Relaxed structures from a DFT study of Cl at the coincidence interface of Ir(111) with Al-terminated α-Al2O3(0001)

They can include metastable forms and reference structures, such as a clean host or a free molecule. Learned potentials proposed many of the starting structures, and made any amorphous part.

A periodic cell (Al32ClIr71O48), relaxed in r2SCAN with the first 28 atoms held:
152
Lattice="8.1561 4.7089 0 -8.1561 4.7089 0 0 0 22.6307" pbc="T T T"
O 1.307 0.859 19.34
O 2.683 3.057 19.34
O -2.771 3.213 19.34
O 0.092 3.15 19.34
O 5.385 3.213 19.34
O -1.395 5.411 19.34
O 6.761 5.411 19.34
O -3.987 5.504 19.34
O 4.17 5.504 19.34
O 1.307 5.568 19.34
O 2.683 7.766 19.34
O 0.092 7.859 19.34
Al -1.358 2.355 19.855
Al -5.436 4.71 19.855
Al 2.72 4.71 19.855
Al -1.358 7.064 19.855
Ir 1.306 0.819 21.893
Ir 2.718 3.076 21.893
Ir -2.772 3.174 21.893
Ir 0.058 3.17 21.893
Ir 5.384 3.174 21.893
Ir -1.36 5.43 21.893
Ir 6.796 5.43 21.893
Ir -4.02 5.525 21.893
Ir 1.306 5.528 21.893
Ir 4.136 5.525 21.893
Ir 2.718 7.785 21.893
Ir 0.058 7.879 21.893
Ir -1.358 2.356 1.436
Ir -5.436 4.709 1.433
Ir 2.721 4.713 1.436
Ir -1.356 7.064 1.433
Ir -4.076 2.353 1.468
Ir 1.362 2.354 1.471
Ir -2.712 4.708 1.474
Ir 0.001 4.71 1.468
Ir 5.441 4.711 1.471
Ir -4.077 7.062 1.467
Ir 1.363 7.062 1.474
Ir -0.004 9.415 1.473
Ir 0.004 1.57 3.648
Ir -6.793 3.927 3.647
Ir -4.076 3.926 3.646
Ir 1.364 3.924 3.645
Ir 4.079 3.923 3.646
Ir -2.718 6.28 3.646
Ir -2.714 1.571 3.651
Ir -1.348 3.921 3.66
Ir -5.433 6.279 3.651
Ir 0.003 6.282 3.652
Ir 2.724 6.286 3.662
Ir -1.362 8.63 3.661
Ir -1.353 0.79 5.893
Ir 1.364 0.787 5.876
Ir -2.718 3.144 5.894
Ir 2.729 3.144 5.888
Ir -0.006 3.151 5.876
Ir -4.068 5.5 5.888
Ir -1.355 5.502 5.891
Ir 1.364 5.49 5.894
Ir 4.089 5.491 5.891
Ir 0.009 7.849 5.894
Ir 2.727 7.835 5.875
Ir -2.706 7.854 5.872
Ir 1.373 2.363 8.033
Ir -5.422 4.712 8.029
Ir -4.077 2.36 8.107
Ir -1.348 2.357 8.064
Ir -8.138 4.717 8.093
Ir -2.729 4.736 8.088
Ir 0.006 4.705 8.107
Ir 2.737 4.684 8.091
Ir 5.453 4.702 8.074
Ir -4.077 7.063 8.112
Ir -1.358 7.077 8.078
Ir 1.37 7.068 8.062
Ir -2.673 1.551 10.288
Ir -0.07 1.679 10.282
Ir -4.018 3.93 10.271
Ir -1.409 3.904 10.272
Ir 6.723 3.881 10.292
Ir 1.397 3.963 10.273
Ir 4.083 3.999 10.286
Ir -2.652 6.239 10.288
Ir 2.678 6.242 10.275
Ir 0.011 6.32 10.288
Ir 1.413 8.504 10.279
Cl -6.01 5.927 10.632
Al 4.06 2.358 12.314
Al -4.083 2.362 12.355
Al -0.005 4.708 12.353
Al 8.145 4.706 12.357
O 1.417 3.847 12.836
O 6.692 3.911 12.833
O -4.054 4.026 12.839
O 4.109 4.025 12.818
O -2.663 6.205 12.809
O 5.497 6.214 12.844
O 0.037 6.369 12.842
O 0.054 1.646 12.872
O -1.451 3.915 12.862
O 2.624 6.277 12.855
O 1.414 8.583 12.87
O 2.711 1.628 13.069
Al -1.368 7.061 13.742
Al -1.35 2.353 13.759
Al -5.432 4.724 13.796
Al 2.715 4.712 13.751
Al -2.723 4.709 14.018
Al 5.431 4.713 14.008
Al 1.358 7.072 14.02
Al 1.376 2.357 14.064
O -1.367 0.89 14.998
O -2.62 3.087 14.999
O -0.089 3.082 15.01
O -5.443 3.245 15.007
O 2.708 3.284 15.042
O -6.702 5.439 15.047
O 3.99 5.441 14.991
O 1.449 5.453 14.995
O -1.368 5.607 14.991
O -2.632 7.796 14.982
O -0.101 7.791 14.995
O -4.143 5.405 15.053
Al -4.076 2.354 15.854
Al -0.001 4.716 15.854
Al 8.151 4.706 15.861
Al -4.08 7.061 15.852
Al -1.36 2.356 16.34
Al 2.72 4.708 16.341
Al -1.362 7.065 16.332
Al -5.436 4.707 16.358
O 0.001 1.462 17.199
O 2.811 1.632 17.202
O -4.072 3.809 17.204
O 4.09 3.819 17.197
O -1.271 3.987 17.191
O 1.259 3.978 17.198
O 6.887 3.984 17.19
O 0.004 6.172 17.189
O -2.811 6.333 17.196
O 2.81 6.337 17.192
O 5.341 6.327 17.192
O 1.261 8.676 17.203
Al 1.359 2.357 18.174
Al -2.719 4.711 18.173
Al 5.438 4.709 18.172
Al 1.36 7.062 18.173
Al 0.001 0.001 18.438
Al -4.077 2.354 18.437
Al 4.08 2.357 18.436
Al 0 4.71 18.435

A periodic cell (Al32ClIr71O48), relaxed in r2SCAN with the first 28 atoms held:
152
Lattice="8.1561 4.7089 0 -8.1561 4.7089 0 0 0 22.6307" pbc="T T T"
O 1.307 0.859 19.34
O 2.683 3.057 19.34
O -2.771 3.213 19.34
O 0.092 3.15 19.34
O 5.385 3.213 19.34
O -1.395 5.411 19.34
O 6.761 5.411 19.34
O -3.987 5.504 19.34
O 4.17 5.504 19.34
O 1.307 5.568 19.34
O 2.683 7.766 19.34
O 0.092 7.859 19.34
Al -1.358 2.355 19.855
Al -5.436 4.71 19.855
Al 2.72 4.71 19.855
Al -1.358 7.064 19.855
Ir 1.306 0.819 21.893
Ir 2.718 3.076 21.893
Ir -2.772 3.174 21.893
Ir 0.058 3.17 21.893
Ir 5.384 3.174 21.893
Ir -1.36 5.43 21.893
Ir 6.796 5.43 21.893
Ir -4.02 5.525 21.893
Ir 1.306 5.528 21.893
Ir 4.136 5.525 21.893
Ir 2.718 7.785 21.893
Ir 0.058 7.879 21.893
Ir -1.359 2.352 1.425
Ir -5.441 4.709 1.425
Ir 2.713 4.705 1.423
Ir -1.361 7.06 1.43
Ir 1.354 2.354 1.476
Ir -2.716 4.704 1.486
Ir -0.001 4.705 1.463
Ir 5.436 4.708 1.482
Ir 8.153 4.708 1.461
Ir -4.082 7.06 1.463
Ir 1.356 7.061 1.482
Ir 4.077 7.061 1.466
Ir -2.716 1.574 3.649
Ir 2.711 1.569 3.648
Ir -4.087 3.922 3.643
Ir 4.078 3.926 3.639
Ir -2.725 6.281 3.644
Ir -0.007 6.268 3.649
Ir 2.721 6.269 3.645
Ir -1.354 8.63 3.647
Ir 1.355 8.625 3.639
Ir -0.004 1.568 3.654
Ir -1.357 3.917 3.654
Ir 1.357 3.92 3.653
Ir 2.72 7.812 5.847
Ir -1.335 0.802 5.897
Ir -2.716 3.139 5.887
Ir 0.019 3.124 5.92
Ir 2.717 3.154 5.855
Ir -6.812 5.479 5.852
Ir -4.089 5.496 5.875
Ir -1.358 5.48 5.888
Ir 1.347 5.458 5.897
Ir 4.087 5.489 5.889
Ir 0.006 7.838 5.892
Ir -2.693 7.853 5.852
Ir 4.167 2.451 8.027
Ir -5.478 4.573 7.996
Ir -4.074 2.357 8.109
Ir -1.355 2.353 8.076
Ir -2.73 4.706 8.072
Ir 0 4.686 8.119
Ir 2.717 4.744 8.069
Ir 5.464 4.711 8.062
Ir 8.121 4.69 8.122
Ir -1.361 7.048 8.065
Ir 1.367 7.031 8.072
Cl 2.037 1.949 8.56
Ir -0.111 1.619 10.319
Ir -1.437 3.907 10.258
Ir 6.694 3.91 10.29
Ir -4.129 4.019 10.283
Ir 1.312 3.961 10.31
Ir 4.021 3.98 10.293
Ir -2.735 6.258 10.261
Ir -0.057 6.345 10.278
Ir 2.619 6.267 10.295
Ir 5.412 6.272 10.27
Ir 1.346 8.612 10.304
Ir 2.507 1.599 10.674
Al -4.073 2.364 12.335
Al -0.017 0.017 12.352
Al -0.004 4.703 12.356
Al -4.016 7.096 12.393
O 2.65 1.561 12.84
O 2.625 6.277 12.843
O 0.041 1.656 12.897
O 1.401 3.85 12.902
O -1.454 3.919 12.871
O 6.694 3.914 12.851
O -4.045 4.01 12.866
O 4.113 4.035 12.869
O -2.649 6.199 12.892
O 5.487 6.215 12.874
O 0.037 6.362 12.853
O 1.401 8.571 12.858
Al -1.365 2.363 13.771
Al -5.438 4.7 13.767
Al 2.713 4.722 13.765
Al -1.348 7.068 13.769
Al -2.716 4.711 14.033
Al 5.437 4.724 14.034
Al 1.358 7.067 14.016
Al 1.347 2.368 14.051
O -1.369 0.897 15.016
O -2.623 3.098 15.018
O -0.097 3.084 15.028
O 2.717 3.247 15.009
O -5.448 3.251 15.006
O -4.174 5.441 15.005
O 3.982 5.441 15.013
O -6.693 5.452 15.006
O 1.459 5.455 15.012
O -1.361 5.609 15.02
O -2.62 7.808 15.01
O -0.089 7.796 15.003
Al 0 0.005 15.859
Al -4.08 2.36 15.86
Al 4.082 2.359 15.863
Al 0.002 4.717 15.865
Al -5.437 4.714 16.346
Al 2.721 4.714 16.346
Al -1.359 7.066 16.346
Al -1.36 2.36 16.35
O 0.008 1.463 17.197
O 2.81 1.633 17.197
O -4.073 3.819 17.196
O 4.085 3.818 17.197
O -1.268 3.988 17.203
O 1.264 3.977 17.197
O 6.89 3.986 17.196
O 0.008 6.174 17.199
O -2.817 6.33 17.196
O 2.81 6.343 17.198
O 5.34 6.33 17.199
O 1.263 8.685 17.194
Al 1.36 2.357 18.176
Al -2.718 4.711 18.177
Al 5.439 4.711 18.176
Al 1.361 7.065 18.176
Al 0.001 0.002 18.439
Al -4.077 2.356 18.439
Al 4.079 2.356 18.441
Al 0.001 4.711 18.441

A periodic cell (Al32ClIr71O48), relaxed in r2SCAN with the first 28 atoms held:
152
Lattice="8.1561 4.7089 0 -8.1561 4.7089 0 0 0 22.6307" pbc="T T T"
O 1.307 0.859 19.34
O 2.683 3.057 19.34
O -2.771 3.213 19.34
O 0.092 3.15 19.34
O 5.385 3.213 19.34
O -1.395 5.411 19.34
O 6.761 5.411 19.34
O -3.987 5.504 19.34
O 4.17 5.504 19.34
O 1.307 5.568 19.34
O 2.683 7.766 19.34
O 0.092 7.859 19.34
Al -1.358 2.355 19.855
Al -5.436 4.71 19.855
Al 2.72 4.71 19.855
Al -1.358 7.064 19.855
Ir 1.306 0.819 21.893
Ir 2.718 3.076 21.893
Ir -2.772 3.174 21.893
Ir 0.058 3.17 21.893
Ir 5.384 3.174 21.893
Ir -1.36 5.43 21.893
Ir 6.796 5.43 21.893
Ir -4.02 5.525 21.893
Ir 1.306 5.528 21.893
Ir 4.136 5.525 21.893
Ir 2.718 7.785 21.893
Ir 0.058 7.879 21.893
Ir -1.358 2.355 1.441
Ir -5.44 4.71 1.433
Ir 2.723 4.71 1.434
Ir -1.36 7.06 1.433
Ir -4.079 2.358 1.474
Ir 1.362 2.358 1.477
Ir 4.079 2.355 1.474
Ir -2.722 4.71 1.477
Ir 0.005 4.709 1.474
Ir 5.439 4.706 1.477
Ir 1.36 7.064 1.477
Ir -0.001 9.415 1.473
Ir -2.718 1.57 3.653
Ir 0.002 1.57 3.654
Ir 2.718 1.571 3.657
Ir -6.798 3.928 3.653
Ir -4.078 3.926 3.659
Ir -1.358 3.925 3.654
Ir 1.361 3.925 3.658
Ir 4.081 3.928 3.657
Ir -2.716 6.276 3.656
Ir 0 6.276 3.655
Ir 2.725 6.28 3.654
Ir -1.356 8.632 3.659
Ir 1.359 0.786 5.916
Ir 2.742 3.135 5.899
Ir -2.83 3.205 5.888
Ir 0.115 3.206 5.888
Ir 6.798 5.364 5.888
Ir -4.082 5.516 5.899
Ir -1.356 5.492 5.915
Ir 1.368 5.517 5.9
Ir 4.081 5.497 5.914
Ir -2.733 7.833 5.899
Ir 0.019 7.833 5.901
Ir 2.696 7.842 5.9
Cl -1.357 2.356 7.42
Ir 1.414 2.354 8.123
Ir 4.081 2.356 8.135
Ir -5.433 4.711 8.104
Ir 2.721 4.709 8.106
Ir 5.41 4.666 8.123
Ir -2.74 4.758 8.123
Ir -1.357 7.065 8.104
Ir 1.362 7.064 8.095
Ir 0.028 4.751 8.163
Ir 4.033 7.065 8.164
Ir 0.026 9.377 8.165
Ir -2.674 1.582 10.219
Ir -0.03 1.603 10.219
Ir -1.37 3.88 10.217
Ir 2.659 1.539 10.322
Ir -6.736 3.888 10.328
Ir 1.372 3.873 10.318
Ir 6.749 3.941 10.315
Ir -4.037 3.959 10.316
Ir 4.085 3.993 10.325
Ir -2.66 6.242 10.323
Ir 2.661 6.246 10.326
Ir 0.003 6.348 10.326
Al -0.002 0.066 12.332
Al -4.019 2.325 12.333
Al 4.079 2.354 12.343
Al -0.055 4.675 12.332
O 2.623 1.554 12.825
O 1.403 3.856 12.824
O 6.717 3.923 12.826
O -4.039 3.996 12.826
O 4.114 4.017 12.822
O -2.655 6.203 12.824
O 2.64 6.27 12.802
O 0.033 6.353 12.802
O 1.408 8.569 12.802
O 0.034 1.667 12.938
O -1.459 3.905 12.939
O 5.506 6.202 12.938
Al -5.435 4.702 13.733
Al 2.712 4.713 13.732
Al -1.352 7.069 13.733
Al -1.358 2.355 13.817
Al 1.352 2.357 14.029
Al -2.715 4.701 14.03
Al 5.444 4.716 14.029
Al 1.36 7.064 13.981
O -1.369 0.886 15.044
O -2.625 3.099 15.045
O -0.081 3.08 15.044
O -5.442 3.242 14.972
O 2.715 3.247 14.981
O -6.686 5.436 14.999
O -4.167 5.436 14.981
O 1.452 5.448 14.972
O 3.974 5.429 14.999
O -1.362 5.619 14.999
O -2.623 7.8 14.981
O -0.085 7.793 14.973
Al 4.079 2.355 15.847
Al -8.149 4.705 15.854
Al 0.002 4.717 15.854
Al 4.072 7.061 15.854
Al -5.438 4.71 16.329
Al 2.721 4.711 16.329
Al -1.358 7.062 16.329
Al -1.358 2.355 16.367
O 0.013 1.459 17.204
O 2.812 1.632 17.184
O -4.079 3.818 17.191
O 4.086 3.814 17.184
O -1.267 3.991 17.204
O 1.269 3.98 17.191
O 0.01 6.173 17.185
O -2.817 6.328 17.184
O 2.807 6.34 17.185
O 5.336 6.325 17.204
O -1.265 8.685 17.191
O 1.264 8.679 17.185
Al 1.362 2.357 18.174
Al -2.72 4.71 18.174
Al 5.439 4.707 18.174
Al 1.36 7.064 18.172
Al 0.002 0 18.437
Al -4.078 2.355 18.437
Al 4.079 2.355 18.433
Al 0.002 4.71 18.437

A periodic cell (Al32ClIr71O48), relaxed in r2SCAN with the first 28 atoms held:
152
Lattice="8.1561 4.7089 0 -8.1561 4.7089 0 0 0 22.6307" pbc="T T T"
O 1.307 0.859 19.34
O 2.683 3.057 19.34
O -2.771 3.213 19.34
O 0.092 3.15 19.34
O 5.385 3.213 19.34
O -1.395 5.411 19.34
O 6.761 5.411 19.34
O -3.987 5.504 19.34
O 4.17 5.504 19.34
O 1.307 5.568 19.34
O 2.683 7.766 19.34
O 0.092 7.859 19.34
Al -1.358 2.355 19.855
Al -5.436 4.71 19.855
Al 2.72 4.71 19.855
Al -1.358 7.064 19.855
Ir 1.306 0.819 21.893
Ir 2.718 3.076 21.893
Ir -2.772 3.174 21.893
Ir 0.058 3.17 21.893
Ir 5.384 3.174 21.893
Ir -1.36 5.43 21.893
Ir 6.796 5.43 21.893
Ir -4.02 5.525 21.893
Ir 1.306 5.528 21.893
Ir 4.136 5.525 21.893
Ir 2.718 7.785 21.893
Ir 0.058 7.879 21.893
Ir -1.362 2.355 1.443
Ir -5.435 4.711 1.444
Ir 2.719 4.709 1.443
Ir -1.358 7.061 1.444
Ir 0.002 0 1.472
Ir -4.079 2.355 1.47
Ir 1.363 2.356 1.481
Ir 4.081 2.356 1.471
Ir -2.718 4.71 1.481
Ir 0.001 4.707 1.47
Ir 5.435 4.712 1.481
Ir 1.359 7.06 1.481
Ir -2.715 1.57 3.663
Ir 0.001 1.574 3.655
Ir -6.793 3.924 3.655
Ir -4.08 3.929 3.66
Ir -1.358 3.919 3.659
Ir 1.363 3.921 3.66
Ir 4.083 3.929 3.66
Ir -5.437 6.277 3.664
Ir -2.712 6.281 3.66
Ir 0.002 6.282 3.664
Ir 2.717 6.28 3.66
Ir -1.359 8.632 3.655
Ir -1.458 0.844 5.895
Ir 1.463 0.845 5.895
Ir -5.44 3.143 5.925
Ir 0.003 3.135 5.925
Ir 5.446 3.144 5.924
Ir -2.718 3.16 5.906
Ir 2.725 3.159 5.905
Ir -4.058 5.489 5.905
Ir -1.372 5.481 5.905
Ir 1.377 5.484 5.906
Ir 4.061 5.489 5.906
Ir 0.002 7.734 5.895
Cl 0.003 0.001 7.479
Ir -4.072 2.356 8.127
Ir -1.376 2.397 8.141
Ir 1.384 2.396 8.137
Ir 4.079 2.355 8.128
Ir -5.388 4.709 8.141
Ir -2.715 4.711 8.095
Ir 0.005 4.713 8.127
Ir 2.723 4.711 8.102
Ir 5.395 4.705 8.137
Ir -1.383 7.028 8.141
Ir 1.388 7.027 8.137
Ir -2.606 1.508 10.326
Ir 2.612 1.509 10.326
Ir 0.004 1.69 10.297
Ir -6.69 3.868 10.298
Ir -1.435 3.881 10.328
Ir 1.439 3.88 10.329
Ir 6.696 3.866 10.298
Ir -4.072 4.014 10.329
Ir 4.085 4.016 10.33
Ir -2.638 6.236 10.329
Ir 2.642 6.237 10.329
Ir 0.006 6.407 10.327
Al 0.002 0.001 12.304
Al -4.075 2.356 12.33
Al 4.08 2.355 12.33
Al 0.001 4.71 12.329
O 2.628 1.558 12.836
O -1.45 3.913 12.838
O 1.418 3.852 12.836
O -4.04 4.011 12.838
O 4.115 4.011 12.835
O -2.66 6.206 12.837
O 5.497 6.206 12.836
O 2.629 6.268 12.835
O 0.037 6.366 12.836
O 0.041 1.641 12.862
O 6.718 3.924 12.862
O 1.402 8.565 12.862
Al 2.72 4.71 13.75
Al -1.353 2.352 13.751
Al -5.441 4.708 13.751
Al -1.357 7.069 13.751
Al 1.358 2.351 14.014
Al -2.717 4.71 14.014
Al 5.445 4.71 14.014
Al 1.359 7.07 14.014
O -1.367 0.898 15.003
O -2.621 3.091 14.99
O -0.089 3.084 14.993
O -5.439 3.247 14.993
O 2.715 3.248 14.989
O -6.693 5.447 15.003
O -4.167 5.436 14.989
O 1.458 5.446 14.989
O 3.989 5.435 14.989
O -1.363 5.603 14.989
O -2.623 7.798 14.993
O -0.09 7.785 15.003
Al 0.002 0.001 15.85
Al -4.075 2.355 15.851
Al 4.079 2.355 15.851
Al 0.001 4.711 15.851
Al -1.358 2.354 16.337
Al -5.437 4.71 16.337
Al 2.72 4.71 16.336
Al -1.357 7.065 16.337
O 0.008 1.462 17.189
O 2.813 1.631 17.188
O -4.07 3.817 17.187
O 4.086 3.816 17.187
O -1.267 3.985 17.187
O 1.264 3.974 17.186
O 6.888 3.985 17.189
O 0.008 6.169 17.188
O -2.814 6.328 17.187
O 2.811 6.339 17.187
O 5.34 6.329 17.188
O 1.263 8.682 17.189
Al 1.361 2.355 18.174
Al -2.717 4.71 18.174
Al 5.439 4.71 18.174
Al 1.36 7.064 18.174
Al 0.001 0.001 18.436
Al -4.077 2.355 18.436
Al 4.079 2.355 18.436
Al 0.001 4.71 18.436

A periodic cell (Al32ClIr72O48), relaxed in r2SCAN with the first 28 atoms held:
153
Lattice="8.1561 4.7089 0 -8.1561 4.7089 0 0 0 22.6307" pbc="T T T"
O 1.307 0.859 19.34
O 2.683 3.057 19.34
O -2.771 3.213 19.34
O 0.092 3.15 19.34
O 5.385 3.213 19.34
O -1.395 5.411 19.34
O 6.761 5.411 19.34
O -3.987 5.504 19.34
O 4.17 5.504 19.34
O 1.307 5.568 19.34
O 2.683 7.766 19.34
O 0.092 7.859 19.34
Al -1.358 2.355 19.855
Al -5.436 4.71 19.855
Al 2.72 4.71 19.855
Al -1.358 7.064 19.855
Ir 1.306 0.819 21.893
Ir 2.718 3.076 21.893
Ir -2.772 3.174 21.893
Ir 0.058 3.17 21.893
Ir 5.384 3.174 21.893
Ir -1.36 5.43 21.893
Ir 6.796 5.43 21.893
Ir -4.02 5.525 21.893
Ir 1.306 5.528 21.893
Ir 4.136 5.525 21.893
Ir 2.718 7.785 21.893
Ir 0.058 7.879 21.893
Ir 0.001 0.001 1.446
Ir -4.077 2.354 1.444
Ir -1.359 2.354 1.415
Ir -5.436 4.709 1.415
Ir 0.003 4.708 1.446
Ir 2.719 4.709 1.415
Ir 5.441 4.71 1.45
Ir -4.078 7.062 1.446
Ir -1.358 7.063 1.411
Ir 1.36 2.354 1.455
Ir -2.72 4.711 1.45
Ir 1.36 7.061 1.45
Ir -2.717 1.573 3.61
Ir 0.001 1.57 3.616
Ir -6.796 3.927 3.607
Ir -4.079 3.924 3.611
Ir -1.354 3.924 3.608
Ir 1.362 3.925 3.615
Ir 4.079 3.923 3.608
Ir -5.434 6.279 3.616
Ir -2.718 6.283 3.609
Ir -0.001 6.276 3.609
Ir 2.723 6.277 3.611
Ir -1.352 8.632 3.609
Ir -1.357 0.783 5.836
Ir -2.731 3.142 5.82
Ir -0.009 3.149 5.822
Ir 2.736 3.146 5.822
Ir -6.796 5.479 5.823
Ir -4.073 5.495 5.836
Ir -1.363 5.502 5.82
Ir 1.361 5.496 5.837
Ir 4.091 5.506 5.82
Ir -0.001 7.838 5.821
Ir 2.727 7.835 5.819
Ir -2.705 7.852 5.821
Ir -1.371 2.37 7.978
Ir 1.363 2.356 7.959
Ir -5.439 4.689 7.978
Ir -2.707 4.706 8.009
Ir -0.025 4.728 8.004
Ir 2.743 4.715 7.978
Ir 5.434 4.705 8.007
Ir -4.046 7.08 8.005
Ir -1.357 7.064 8.024
Ir 1.363 7.073 8.008
Ir 0.004 9.385 8.004
Ir -4.076 2.355 8.056
Ir -0.139 1.472 10.09
Ir 1.349 4.098 10.091
Ir -5.279 6.203 10.092
Ir -2.728 1.578 10.221
Ir -4.074 3.91 10.223
Ir -1.391 3.91 10.22
Ir 4.086 3.961 10.219
Ir -2.654 6.266 10.236
Ir -0.018 6.339 10.233
Ir 2.734 6.286 10.224
Ir -1.397 8.587 10.232
Ir 1.393 8.61 10.22
Cl 1.361 2.356 11.409
Al -0.026 0.024 12.397
Al -4.076 2.355 12.389
Al 0.035 4.721 12.397
Al -4.083 7.03 12.397
O 6.682 3.909 12.848
O -2.645 6.186 12.845
O 0.047 6.388 12.846
O -6.733 3.891 12.862
O -1.418 3.888 12.863
O -4.045 4.012 12.888
O 4.079 3.996 12.864
O 5.5 6.208 12.888
O 2.629 6.262 12.887
O 0.061 1.543 13.194
O 2.715 1.635 13.195
O 1.308 3.887 13.195
Al -1.364 2.352 13.836
Al -5.43 4.705 13.835
Al 2.721 4.717 13.836
Al -1.358 7.064 13.755
Al -2.711 4.702 14.037
Al 5.43 4.708 14.037
Al 1.365 7.073 14.037
Al 1.361 2.355 14.28
O -2.626 3.098 15.03
O -5.444 3.239 15.03
O 3.998 5.437 15.03
O -1.35 5.605 15.006
O -2.625 7.787 15.006
O -0.098 7.8 15.006
O -1.42 0.879 15.092
O -0.126 3.075 15.149
O 2.728 3.283 15.149
O -6.675 5.416 15.149
O -4.126 5.394 15.092
O 1.473 5.502 15.092
Al -4.077 2.355 15.87
Al 0.008 4.733 15.885
Al 8.135 4.703 15.885
Al -4.059 7.047 15.885
Al -1.358 7.064 16.341
Al -1.365 2.36 16.393
Al -5.437 4.701 16.392
Al 2.728 4.713 16.393
O 0 1.456 17.238
O -4.072 3.809 17.224
O 4.103 3.823 17.232
O -1.282 3.996 17.232
O 1.262 3.983 17.238
O -0.003 6.176 17.213
O -5.336 6.335 17.238
O -2.805 6.334 17.213
O 2.818 6.341 17.224
O 5.336 6.333 17.224
O -1.266 8.682 17.213
O 1.261 8.664 17.232
Al 1.361 2.355 18.182
Al -2.72 4.713 18.176
Al 5.442 4.71 18.176
Al 1.359 7.061 18.176
Al -4.077 2.355 18.445
Al 4.081 2.359 18.445
Al -8.152 4.706 18.445
Al -0.003 4.71 18.445

A periodic cell (Al32ClIr72O48), relaxed in r2SCAN with the first 28 atoms held:
153
Lattice="8.1561 4.7089 0 -8.1561 4.7089 0 0 0 22.6307" pbc="T T T"
O 1.307 0.859 19.34
O 2.683 3.057 19.34
O -2.771 3.213 19.34
O 0.092 3.15 19.34
O 5.385 3.213 19.34
O -1.395 5.411 19.34
O 6.761 5.411 19.34
O -3.987 5.504 19.34
O 4.17 5.504 19.34
O 1.307 5.568 19.34
O 2.683 7.766 19.34
O 0.092 7.859 19.34
Al -1.358 2.355 19.855
Al -5.436 4.71 19.855
Al 2.72 4.71 19.855
Al -1.358 7.064 19.855
Ir 1.306 0.819 21.893
Ir 2.718 3.076 21.893
Ir -2.772 3.174 21.893
Ir 0.058 3.17 21.893
Ir 5.384 3.174 21.893
Ir -1.36 5.43 21.893
Ir 6.796 5.43 21.893
Ir -4.02 5.525 21.893
Ir 1.306 5.528 21.893
Ir 4.136 5.525 21.893
Ir 2.718 7.785 21.893
Ir 0.058 7.879 21.893
Ir 0.001 0.002 1.446
Ir -4.076 2.354 1.446
Ir -1.359 2.355 1.419
Ir 4.079 2.355 1.445
Ir -5.438 4.71 1.414
Ir 0 4.708 1.446
Ir 2.721 4.71 1.413
Ir -1.359 7.062 1.414
Ir 1.36 7.064 1.449
Ir 1.36 2.354 1.453
Ir -2.718 4.71 1.452
Ir 5.437 4.71 1.453
Ir -2.717 1.571 3.616
Ir 0.001 1.571 3.617
Ir 2.721 1.572 3.612
Ir -6.799 3.926 3.609
Ir -4.077 3.923 3.61
Ir -1.357 3.925 3.617
Ir 1.359 3.927 3.609
Ir 4.08 3.925 3.612
Ir 6.801 3.926 3.61
Ir -2.718 6.279 3.612
Ir 0.003 6.277 3.61
Ir 2.723 6.283 3.61
Ir -2.73 3.147 5.825
Ir 0.014 3.15 5.824
Ir 2.736 3.144 5.822
Ir -6.793 5.494 5.839
Ir -4.085 5.507 5.822
Ir -1.356 5.498 5.838
Ir 1.369 5.504 5.823
Ir 4.078 5.495 5.839
Ir 6.801 5.481 5.824
Ir -2.722 7.836 5.823
Ir 0.006 7.84 5.822
Ir 2.71 7.852 5.823
Ir -4.105 2.373 8.005
Ir -1.356 2.357 7.963
Ir 1.377 2.372 7.981
Ir -5.426 4.705 8.014
Ir -2.736 4.717 7.979
Ir 0.031 4.729 8.006
Ir 2.712 4.707 8.013
Ir 5.446 4.69 7.98
Ir -1.355 7.076 8.014
Ir 1.361 7.065 8.026
Ir 0.004 9.386 8.004
Ir 4.08 2.356 8.056
Ir 0.155 1.465 10.092
Ir -1.343 4.11 10.092
Ir 5.273 6.202 10.09
Ir 2.735 1.583 10.226
Ir 1.393 3.905 10.225
Ir 4.084 3.909 10.223
Ir 6.765 3.908 10.227
Ir -4.074 3.966 10.227
Ir -2.733 6.287 10.225
Ir 0.028 6.344 10.242
Ir 2.655 6.271 10.238
Ir 1.404 8.581 10.239
Cl -1.356 2.355 11.385
Al 0.038 0.036 12.398
Al 4.08 2.356 12.39
Al -0.047 4.723 12.398
Al 4.091 7.015 12.397
O -4.002 3.986 12.847
O 6.708 3.959 12.848
O 2.611 6.246 12.84
O 0.027 6.391 12.837
O 1.445 8.556 12.838
O 2.63 1.56 12.889
O 1.377 3.83 12.85
O 4.116 4.009 12.891
O -2.663 6.206 12.889
O 0.04 1.56 13.183
O -1.368 3.963 13.183
O 5.411 6.252 13.182
Al -5.408 4.697 13.758
Al 2.695 4.692 13.759
Al -1.361 7.095 13.758
Al -1.358 2.355 14.001
Al 1.361 7.064 14.015
Al 1.363 2.338 14.114
Al -2.703 4.721 14.113
Al 5.422 4.716 14.114
O -5.426 3.231 14.997
O 2.708 3.243 15.028
O -4.16 5.432 15.027
O 1.434 5.441 14.998
O -2.622 7.808 15.028
O -0.082 7.812 14.997
O -6.652 5.418 15.074
O 3.941 5.409 15.074
O -1.363 5.658 15.073
O -1.4 0.878 15.169
O -2.616 3.131 15.169
O -0.058 3.057 15.169
Al 4.08 2.355 15.874
Al -8.139 4.708 15.883
Al -0.005 4.724 15.883
Al 4.07 7.052 15.883
Al -5.435 4.706 16.354
Al 2.716 4.711 16.354
Al -1.355 7.067 16.354
Al -1.358 2.355 16.46
O 2.815 1.631 17.211
O -4.088 3.82 17.228
O 4.084 3.812 17.211
O 1.276 3.987 17.228
O 0.014 6.178 17.212
O -2.818 6.331 17.211
O 2.802 6.341 17.212
O -1.261 8.676 17.228
O 1.266 8.674 17.211
O 0.019 1.453 17.253
O -1.265 3.999 17.253
O 5.328 6.322 17.253
Al 1.367 2.358 18.179
Al -2.723 4.714 18.179
Al 5.438 4.702 18.179
Al 1.361 7.064 18.173
Al 4.079 2.355 18.439
Al 0.004 4.713 18.448
Al 4.075 7.064 18.448
Al 0.003 9.415 18.448
